Relaxed surfaces of Nb4N3 (I4/mmm)

Miller indices refer to the conventional cell with roughly a = 4.4 Å, c = 8.7 Å. A slab's termination, or an adsorbate's site, needn't be the most stable one. Unless it was free, the lattice is the bulk crystal's, which may come from another functional.

A (100) slab (12 N and 16 Nb atoms), relaxed in r2SCAN:
28
Lattice="4.3971 0 0 0 8.6096 0 0 0 21.3756" pbc="T T F"
N 0 0 7.185
N 2.199 2.204 7.22
N 2.199 6.406 7.22
Nb 2.199 0 7.409
Nb 0 2.093 7.549
Nb 0 6.517 7.549
Nb 2.199 4.305 7.554
Nb 0 0 9.547
Nb 2.199 2.041 9.501
Nb 2.199 6.569 9.501
Nb 0 4.305 9.593
N 2.199 4.305 9.608
N 0 2.156 9.654
N 0 6.453 9.654
N 2.199 2.148 11.722
N 2.199 6.461 11.722
N 0 0 11.767
Nb 2.199 0 11.782
Nb 2.199 4.305 11.829
Nb 0 2.264 11.875
Nb 0 6.346 11.875
Nb 0 0 13.822
Nb 2.199 2.212 13.826
Nb 2.199 6.398 13.826
Nb 0 4.305 13.967
N 0 2.101 14.156
N 2.199 4.305 14.19
N 0 6.509 14.156

A (100) slab with F added as an adsorbate (1 F, 24 N and 32 Nb atoms), relaxed in r2SCAN with the first 28 atoms held:
57
Lattice="-8.7942 0 0 -4.3971 -8.6096 0 0 0 21.3756" pbc="T T F"
N -4.397 0 5.935
N 0 0 5.935
N -10.993 -6.406 5.97
N -6.596 -6.406 5.97
N -6.596 -2.204 5.97
N -2.199 -2.204 5.97
Nb -6.596 0 6.159
Nb -2.199 0 6.159
Nb -8.794 -6.517 6.299
Nb -4.397 -6.517 6.299
Nb -6.596 -4.305 6.304
Nb -2.199 -4.305 6.304
Nb -8.794 -2.093 6.299
Nb -4.397 -2.093 6.299
Nb -10.993 -6.569 8.251
Nb -6.596 -6.569 8.251
Nb -8.794 -4.305 8.343
Nb -4.397 -4.305 8.343
Nb -6.596 -2.041 8.251
Nb -2.199 -2.041 8.251
Nb -4.397 0 8.297
Nb 0 0 8.297
N -8.794 -6.453 8.404
N -4.397 -6.453 8.404
N -6.596 -4.305 8.358
N -2.199 -4.305 8.358
N -8.794 -2.156 8.404
N -4.397 -2.156 8.404
Nb -10.997 -8.594 10.55
N -4.402 -8.606 10.54
N -6.592 -6.48 10.477
N -10.995 -6.445 10.507
N -2.194 -2.158 10.463
N -6.594 -2.142 10.464
N -4.397 -0.004 10.508
Nb -2.195 -0.02 10.536
Nb -8.813 -6.35 10.645
Nb -4.394 -6.322 10.597
Nb -6.587 -4.317 10.581
Nb -2.212 -4.302 10.566
Nb -8.792 -2.258 10.632
Nb -4.399 -2.265 10.609
Nb -13.105 -8.602 12.612
Nb -6.629 -6.398 12.57
Nb -6.609 -2.274 12.551
Nb -2.178 -2.196 12.574
Nb -4.341 -0.035 12.56
Nb -11.002 -6.493 12.656
Nb -8.818 -4.345 12.713
Nb -4.398 -4.294 12.69
N -4.464 -6.468 12.802
N -8.803 -6.538 12.932
N -11.008 -4.361 12.878
N -8.778 -2.12 12.911
N -4.403 -2.107 12.9
N -6.609 -4.333 12.953
F -11.555 -7.92 14.14

A (100) slab with F added as an adsorbate (1 F, 24 N and 32 Nb atoms), relaxed in r2SCAN with the first 28 atoms held:
57
Lattice="-8.7942 0 0 -4.3971 -8.6096 0 0 0 21.3756" pbc="T T F"
N -4.397 0 5.935
N 0 0 5.935
N -10.993 -6.406 5.97
N -6.596 -6.406 5.97
N -6.596 -2.204 5.97
N -2.199 -2.204 5.97
Nb -6.596 0 6.159
Nb -2.199 0 6.159
Nb -8.794 -6.517 6.299
Nb -4.397 -6.517 6.299
Nb -6.596 -4.305 6.304
Nb -2.199 -4.305 6.304
Nb -8.794 -2.093 6.299
Nb -4.397 -2.093 6.299
Nb -10.993 -6.569 8.251
Nb -6.596 -6.569 8.251
Nb -8.794 -4.305 8.343
Nb -4.397 -4.305 8.343
Nb -6.596 -2.041 8.251
Nb -2.199 -2.041 8.251
Nb -4.397 0 8.297
Nb 0 0 8.297
N -8.794 -6.453 8.404
N -4.397 -6.453 8.404
N -6.596 -4.305 8.358
N -2.199 -4.305 8.358
N -8.794 -2.156 8.404
N -4.397 -2.156 8.404
N -10.993 -6.463 10.47
N -6.594 -6.463 10.47
N -6.596 -2.146 10.47
N -2.197 -2.146 10.47
Nb -6.64 0 10.548
N -4.397 0 10.511
Nb -2.153 0 10.549
N 0.001 0 10.541
Nb -8.793 -6.358 10.615
Nb -4.396 -6.343 10.614
Nb -6.595 -4.305 10.57
Nb -2.198 -4.305 10.57
Nb -8.793 -2.266 10.614
Nb -4.396 -2.252 10.615
Nb -10.997 -6.39 12.57
Nb -6.589 -6.387 12.569
Nb -6.6 -2.22 12.57
Nb -2.192 -2.222 12.569
Nb -4.396 0 12.561
Nb -8.793 -4.325 12.702
Nb -4.396 -4.285 12.702
N -4.396 -6.466 12.845
N -8.793 -2.143 12.845
Nb -0.001 0 12.814
N -8.793 -6.524 12.897
N -10.991 -4.306 12.918
N -6.594 -4.303 12.918
N -4.396 -2.086 12.897
F -0.006 0 14.736
